Relaxed surfaces of SrAl4Cu9 (R3c)

Miller indices refer to the conventional cell with roughly a = 8.3 Å, c = 20.4 Å. A slab's termination, or an adsorbate's site, needn't be the most stable one. Unless it was free, the lattice is the bulk crystal's, which may come from another functional.

A (10-10) slab with H added as an adsorbate (32 Al, 72 Cu, 1 H and 8 Sr atoms), relaxed in r2SCAN with the first 56 atoms held:
113
Lattice="8.3171 0 0 0 20.3049 0 0 0 24.7901" pbc="T T F"
Cu 4.603 8.204 6.83
Cu 3.714 18.357 6.83
Al 8.175 6.754 7.16
Al 2.425 7.192 7.174
Al 0.142 16.906 7.16
Al 5.892 17.344 7.174
Cu 1.482 4.879 7.301
Cu 6.836 15.031 7.301
Al 3.248 0.446 7.355
Sr 0.017 1.645 7.436
Al 5.069 10.599 7.355
Sr 8.3 11.797 7.436
Cu 2.711 9.637 7.455
Cu 5.606 19.79 7.455
Cu 3.167 2.955 7.628
Cu 5.15 13.108 7.628
Al 5.663 3.928 7.795
Cu 5.879 6.389 7.819
Cu 6.748 8.77 7.765
Al 2.654 14.08 7.795
Cu 2.438 16.542 7.819
Cu 1.57 18.923 7.765
Cu 3.655 5.371 8.36
Cu 4.662 15.523 8.36
Cu 5.149 1.541 8.549
Cu 3.168 11.693 8.549
Cu 0.81 8.669 8.552
Cu 7.507 18.821 8.552
Cu 7.749 4.832 8.767
Cu 0.568 14.984 8.767
Cu 1.481 6.35 9.418
Cu 6.836 16.502 9.418
Al 1.606 3.83 9.528
Al 6.711 13.983 9.528
Cu 2.649 1.414 9.604
Cu 5.668 11.567 9.604
Al 4.159 3.351 9.831
Al 7.303 7.214 9.792
Sr 4.159 8.438 9.831
Al 4.159 13.503 9.831
Al 1.014 17.367 9.792
Sr 4.159 18.591 9.831
Cu 7.336 9.734 9.955
Cu 0.981 19.886 9.955
Cu 6.621 2.966 10.12
Cu 5.637 5.359 10.086
Cu 1.696 13.118 10.12
Cu 2.68 15.512 10.086
Al 6.778 0.446 10.173
Al 1.539 10.598 10.173
Cu 0.519 1.975 10.824
Cu 7.799 12.128 10.824
Cu 3.199 5.359 10.984
Cu 0.951 8.182 11.038
Cu 5.118 15.512 10.984
Cu 7.366 18.335 11.038
Cu 4.724 1.428 11.247
Cu 3.592 11.58 11.252
Cu 2.691 2.984 11.819
Cu 5.623 13.144 11.833
Al 2.568 0.431 11.909
Al 5.75 10.584 11.894
Cu 6.795 8.152 11.995
Cu 1.519 18.319 12.005
Al 5.165 3.83 12.17
Sr 8.302 5.052 12.167
Al 0.005 10.096 12.241
Al 3.151 13.979 12.172
Sr 0.017 15.202 12.158
Al 8.314 20.26 12.251
Cu 5.085 6.36 12.378
Cu 3.232 16.508 12.358
Cu 6.846 1.975 12.482
Cu 2.473 9.732 12.48
Cu 1.464 12.113 12.478
Cu 5.849 19.89 12.475
Al 2.671 7.199 12.596
Al 5.653 17.352 12.591
Cu 4.668 8.717 13.167
Cu 3.659 18.851 13.151
Cu 1.01 1.976 13.292
Cu 7.291 12.105 13.302
Cu 3.27 4.761 13.513
Cu 5.031 14.936 13.524
Cu 0.522 8.157 13.683
Cu 7.798 18.321 13.701
Cu 6.834 9.712 14.188
Cu 1.476 19.87 14.201
Cu 5.728 4.797 14.336
Al 6.642 7.214 14.339
Cu 2.604 14.966 14.336
Al 1.678 17.346 14.318
Al 7.282 0.42 14.634
Sr 4.186 1.689 14.648
Al 1.022 10.542 14.643
Sr 4.122 11.841 14.638
Cu 7.442 2.94 14.702
Cu 1.689 6.282 14.73
Cu 0.908 13.11 14.654
Cu 6.624 16.44 14.733
Cu 2.711 8.659 14.768
Cu 5.607 18.838 14.76
Al 1.491 3.814 14.934
Al 6.819 13.969 14.915
Al 4.104 6.566 14.977
Al 4.199 16.785 14.954
Cu 7.875 5.305 15.234
Cu 0.437 15.453 15.227
Cu 1.056 1.48 15.641
Cu 5.075 8.731 15.56
Cu 7.33 11.651 15.626
Cu 3.227 18.942 15.583
H 2.212 0.082 15.75

A (10-10) slab with H added as an adsorbate (32 Al, 72 Cu, 1 H and 8 Sr atoms), relaxed in r2SCAN with the first 56 atoms held:
113
Lattice="8.3171 0 0 0 20.3049 0 0 0 24.7901" pbc="T T F"
Cu 0.998 1.502 6.648
Cu 7.32 11.655 6.648
Cu 5.074 8.747 6.73
Cu 3.243 18.899 6.73
Cu 7.87 5.302 7.023
Cu 0.447 15.454 7.023
Al 1.504 3.828 7.337
Al 4.094 6.589 7.339
Al 6.813 13.98 7.337
Al 4.223 16.741 7.339
Cu 2.707 8.668 7.511
Cu 5.61 18.821 7.511
Al 7.304 0.401 7.646
Sr 4.199 1.702 7.632
Cu 7.41 2.963 7.616
Cu 1.68 6.292 7.556
Al 1.013 10.553 7.646
Sr 4.119 11.855 7.632
Cu 0.907 13.116 7.616
Cu 6.638 16.445 7.556
Cu 5.715 4.822 7.937
Al 6.649 7.222 7.934
Cu 2.602 14.974 7.937
Al 1.668 17.374 7.934
Cu 6.833 9.72 8.1
Cu 1.484 19.872 8.1
Cu 0.516 8.178 8.599
Cu 7.801 18.33 8.599
Cu 3.265 4.771 8.786
Cu 5.052 14.924 8.786
Cu 1.02 1.969 8.969
Cu 7.297 12.122 8.969
Cu 4.661 8.703 9.127
Cu 3.657 18.856 9.127
Al 2.62 7.214 9.716
Al 5.697 17.367 9.716
Cu 6.839 1.975 9.803
Cu 2.462 9.734 9.769
Cu 1.478 12.128 9.803
Cu 5.855 19.886 9.769
Cu 5.139 6.35 9.934
Cu 3.178 16.502 9.934
Al 5.172 3.83 10.097
Sr 0 5.054 10.058
Al 0 10.119 10.058
Al 3.145 13.983 10.097
Sr 0 15.206 10.058
Al 0 20.271 10.058
Cu 6.808 8.182 10.285
Cu 1.51 18.335 10.285
Al 2.552 0.446 10.361
Al 5.765 10.598 10.361
Cu 2.677 2.966 10.471
Cu 5.64 13.118 10.471
Cu 4.717 1.414 11.038
Cu 3.6 11.567 11.038
Cu 7.363 18.353 11.25
Cu 3.157 5.365 11.275
Cu 0.959 8.186 11.257
Cu 5.171 15.515 11.294
Cu 0.488 1.96 11.488
Cu 7.82 12.111 11.489
Cu 5.643 5.374 12.135
Cu 2.684 15.526 12.142
Al 6.766 0.442 12.221
Cu 6.621 2.989 12.169
Al 1.543 10.585 12.198
Cu 1.682 13.142 12.172
Cu 7.327 9.747 12.307
Cu 0.99 19.906 12.311
Al 4.123 3.401 12.445
Sr 4.159 8.394 12.372
Al 4.181 13.549 12.422
Sr 4.162 18.541 12.365
Al 7.345 7.198 12.524
Al 0.981 17.347 12.521
Cu 2.654 1.433 12.675
Al 1.547 3.844 12.703
Cu 5.658 11.566 12.668
Al 6.784 13.974 12.765
Cu 6.895 16.494 12.808
Cu 1.425 6.321 12.854
Cu 7.734 4.832 13.514
Cu 0.607 14.987 13.537
Cu 5.108 1.612 13.745
Cu 0.774 8.655 13.738
Cu 3.196 11.735 13.724
Cu 7.56 18.806 13.735
Cu 3.647 5.422 13.862
Cu 4.694 15.541 13.906
Cu 5.87 6.39 14.445
Cu 2.468 16.536 14.444
Al 5.645 3.955 14.477
Cu 6.737 8.758 14.514
Al 2.696 14.09 14.487
Cu 1.598 18.916 14.506
Cu 5.176 13.115 14.629
Cu 3.12 2.947 14.705
Cu 2.704 9.648 14.728
Cu 5.633 19.81 14.708
Al 3.277 0.413 14.875
Sr 0.066 1.719 14.891
Al 5.068 10.586 14.892
Sr 8.309 11.796 14.883
Cu 1.493 4.833 15.029
Cu 6.859 15.044 14.972
Al 8.164 6.709 15.14
Al 2.39 7.199 15.066
Al 5.945 17.364 15.058
Al 0.184 16.894 15.153
Cu 4.568 8.197 15.394
Cu 3.766 18.343 15.384
H 1.959 3.409 15.806

A (01-12) slab (16 Al, 36 Cu and 4 Sr atoms), relaxed in r2SCAN with the first 28 atoms held:
56
Lattice="8.2987 0 0 0 8.3171 0 0 0 26.3126" pbc="T T F"
Sr 8.145 4.197 6.606
Sr 3.996 8.279 6.606
Al 7.298 0.918 7.149
Al 3.148 3.24 7.149
Cu 4.973 5.102 7.385
Cu 0.824 7.373 7.385
Cu 1.417 1.508 7.939
Cu 5.566 2.65 7.939
Cu 2.58 5.633 7.983
Cu 6.73 6.843 7.983
Al 8.215 0.033 9.411
Cu 5.812 0.564 9.358
Cu 3.589 1.688 9.364
Cu 7.738 2.47 9.364
Cu 1.662 3.595 9.358
Al 4.066 4.125 9.411
Cu 6.537 4.67 9.38
Al 0.499 5.772 9.39
Al 4.648 6.703 9.39
Cu 2.388 7.806 9.38
Cu 2.637 5.668 10.699
Cu 6.786 6.808 10.699
Al 1.518 1.539 10.796
Al 5.667 2.62 10.796
Cu 7.346 0.951 11.488
Cu 3.196 3.207 11.488
Cu 5.089 5.139 11.474
Cu 0.939 7.336 11.474
Sr 4.111 0.018 12.335
Sr 8.26 4.14 12.335
Al 3.123 5.197 13.034
Al 7.273 7.278 13.034
Cu 0.951 1.005 13.164
Cu 5.1 3.153 13.164
Cu 6.789 1.474 13.858
Cu 2.64 2.684 13.858
Cu 5.604 5.623 13.879
Cu 1.455 6.853 13.879
Al 8.284 0.01 15.179
Cu 2.424 0.525 15.207
Cu 6.573 3.634 15.207
Al 4.135 4.149 15.179
Cu 1.752 4.749 15.214
Cu 7.808 5.808 15.207
Cu 3.659 6.668 15.207
Cu 5.902 7.727 15.214
Al 4.664 1.512 15.347
Al 0.515 2.646 15.347
Cu 6.84 1.499 16.515
Cu 2.691 2.66 16.515
Al 5.739 5.685 16.656
Al 1.589 6.791 16.656
Cu 0.933 0.918 17.184
Cu 5.082 3.241 17.184
Cu 3.332 5.079 17.227
Cu 7.481 7.397 17.227

A (01-12) slab with H added as an adsorbate (16 Al, 36 Cu, 1 H and 4 Sr atoms), relaxed in r2SCAN with the first 28 atoms held:
57
Lattice="8.2987 0 0 0 8.3171 0 0 0 26.3126" pbc="T T F"
Cu 0.929 0.921 6.612
Cu 5.078 3.238 6.612
Cu 3.326 5.078 6.563
Cu 7.475 7.397 6.563
Al 5.734 5.687 7.135
Al 1.584 6.789 7.135
Cu 6.833 1.502 7.287
Cu 2.684 2.656 7.287
Al 4.658 1.517 8.467
Al 0.509 2.642 8.467
Al 8.28 0.01 8.606
Cu 2.417 0.523 8.599
Cu 6.566 3.636 8.599
Al 4.131 4.149 8.606
Cu 1.745 4.744 8.579
Cu 7.801 5.808 8.587
Cu 3.651 6.668 8.587
Cu 5.894 7.731 8.579
Cu 6.789 1.481 9.943
Cu 2.639 2.677 9.943
Cu 5.594 5.637 9.914
Cu 1.445 6.839 9.914
Cu 0.925 0.96 10.647
Cu 5.075 3.199 10.647
Al 3.128 5.172 10.748
Al 7.277 7.303 10.748
Sr 4.104 0 11.488
Sr 8.253 4.159 11.488
Cu 7.333 0.967 12.311
Cu 3.196 3.206 12.313
Cu 5.082 5.145 12.314
Cu 0.924 7.351 12.336
Al 1.515 1.56 13.012
Al 5.661 2.607 13.026
Cu 2.628 5.68 13.085
Cu 6.782 6.816 13.114
Al 8.209 0.046 14.397
Cu 3.591 1.717 14.443
Cu 7.752 2.487 14.431
Cu 1.677 3.616 14.442
Al 4.083 4.158 14.396
Cu 6.547 4.669 14.373
Al 0.504 5.786 14.416
Al 4.632 6.715 14.373
Cu 2.393 7.834 14.402
Cu 5.805 0.553 14.474
Cu 5.575 2.673 15.845
Cu 2.594 5.659 15.797
Cu 1.435 1.531 15.86
Cu 6.742 6.872 15.861
Cu 0.87 7.413 16.402
Cu 4.978 5.125 16.459
Al 7.338 1.009 16.635
Al 3.165 3.265 16.64
Sr 8.136 4.245 17.187
H 6.094 6.085 17.219
Sr 4.037 8.277 17.183

A (01-12) slab with H added as an adsorbate (16 Al, 36 Cu, 1 H and 4 Sr atoms), relaxed in r2SCAN with the first 28 atoms held:
57
Lattice="8.2987 0 0 0 8.3171 0 0 0 26.3126" pbc="T T F"
Sr 8.145 4.197 6.606
Sr 3.996 8.279 6.606
Al 7.298 0.918 7.149
Al 3.148 3.24 7.149
Cu 4.973 5.102 7.385
Cu 0.824 7.373 7.385
Cu 1.417 1.508 7.939
Cu 5.566 2.65 7.939
Cu 2.58 5.633 7.983
Cu 6.73 6.843 7.983
Al 8.215 0.033 9.411
Cu 5.812 0.564 9.358
Cu 3.589 1.688 9.364
Cu 7.738 2.47 9.364
Cu 1.662 3.595 9.358
Al 4.066 4.125 9.411
Cu 6.537 4.67 9.38
Al 0.499 5.772 9.39
Al 4.648 6.703 9.39
Cu 2.388 7.806 9.38
Cu 2.637 5.668 10.699
Cu 6.786 6.808 10.699
Al 1.518 1.539 10.796
Al 5.667 2.62 10.796
Cu 7.346 0.951 11.488
Cu 3.196 3.207 11.488
Cu 5.089 5.139 11.474
Cu 0.939 7.336 11.474
Sr 4.112 0.004 12.313
Sr 8.265 4.144 12.323
Al 3.131 5.188 13.049
Al 7.287 7.287 13.037
Cu 5.091 3.159 13.149
Cu 0.946 0.993 13.164
Cu 2.644 2.675 13.843
Cu 6.802 1.471 13.895
Cu 5.599 5.629 13.875
Cu 1.453 6.854 13.879
Al 8.28 0.01 15.204
Cu 2.431 0.508 15.204
Cu 6.598 3.646 15.151
Al 4.157 4.12 15.199
Cu 1.756 4.735 15.208
Cu 7.816 5.811 15.207
Cu 3.662 6.646 15.208
Cu 5.905 7.729 15.214
Al 4.662 1.511 15.282
Al 0.535 2.612 15.315
Cu 2.708 2.644 16.504
Cu 6.844 1.494 16.597
Al 5.735 5.682 16.65
Al 1.617 6.762 16.667
Cu 0.971 0.894 17.192
Cu 5.14 3.198 17.24
Cu 3.348 5.035 17.224
Cu 7.507 7.355 17.238
H 6.204 2.15 17.935

A (01-12) slab with H added as an adsorbate (16 Al, 36 Cu, 1 H and 4 Sr atoms), relaxed in r2SCAN with the first 28 atoms held:
57
Lattice="8.2987 0 0 0 8.3171 0 0 0 26.3126" pbc="T T F"
Cu 0.929 0.921 6.612
Cu 5.078 3.238 6.612
Cu 3.326 5.078 6.563
Cu 7.475 7.397 6.563
Al 5.734 5.687 7.135
Al 1.584 6.789 7.135
Cu 6.833 1.502 7.287
Cu 2.684 2.656 7.287
Al 4.658 1.517 8.467
Al 0.509 2.642 8.467
Al 8.28 0.01 8.606
Cu 2.417 0.523 8.599
Cu 6.566 3.636 8.599
Al 4.131 4.149 8.606
Cu 1.745 4.744 8.579
Cu 7.801 5.808 8.587
Cu 3.651 6.668 8.587
Cu 5.894 7.731 8.579
Cu 6.789 1.481 9.943
Cu 2.639 2.677 9.943
Cu 5.594 5.637 9.914
Cu 1.445 6.839 9.914
Cu 0.925 0.96 10.647
Cu 5.075 3.199 10.647
Al 3.128 5.172 10.748
Al 7.277 7.303 10.748
Sr 4.104 0 11.488
Sr 8.253 4.159 11.488
Cu 7.328 0.964 12.301
Cu 3.176 3.187 12.296
Cu 5.083 5.131 12.328
Cu 0.923 7.338 12.334
Al 1.51 1.54 13.018
Al 5.655 2.619 13.012
Cu 2.62 5.661 13.095
Cu 6.778 6.807 13.105
Al 8.207 0.035 14.386
Cu 5.803 0.559 14.417
Cu 3.578 1.686 14.438
Cu 7.732 2.478 14.409
Al 4.044 4.116 14.372
Cu 6.521 4.68 14.441
Al 0.485 5.766 14.418
Al 4.641 6.687 14.398
Cu 2.404 7.809 14.385
Cu 1.648 3.588 14.453
Cu 2.582 5.62 15.811
Cu 6.715 6.839 15.846
Cu 1.408 1.494 15.879
Cu 5.554 2.638 15.853
Cu 4.95 5.068 16.402
Cu 0.91 7.375 16.376
Al 7.303 0.973 16.629
Al 3.139 3.22 16.636
Sr 8.157 4.166 17.186
Sr 4.033 8.285 17.171
H 6.668 7.662 17.272
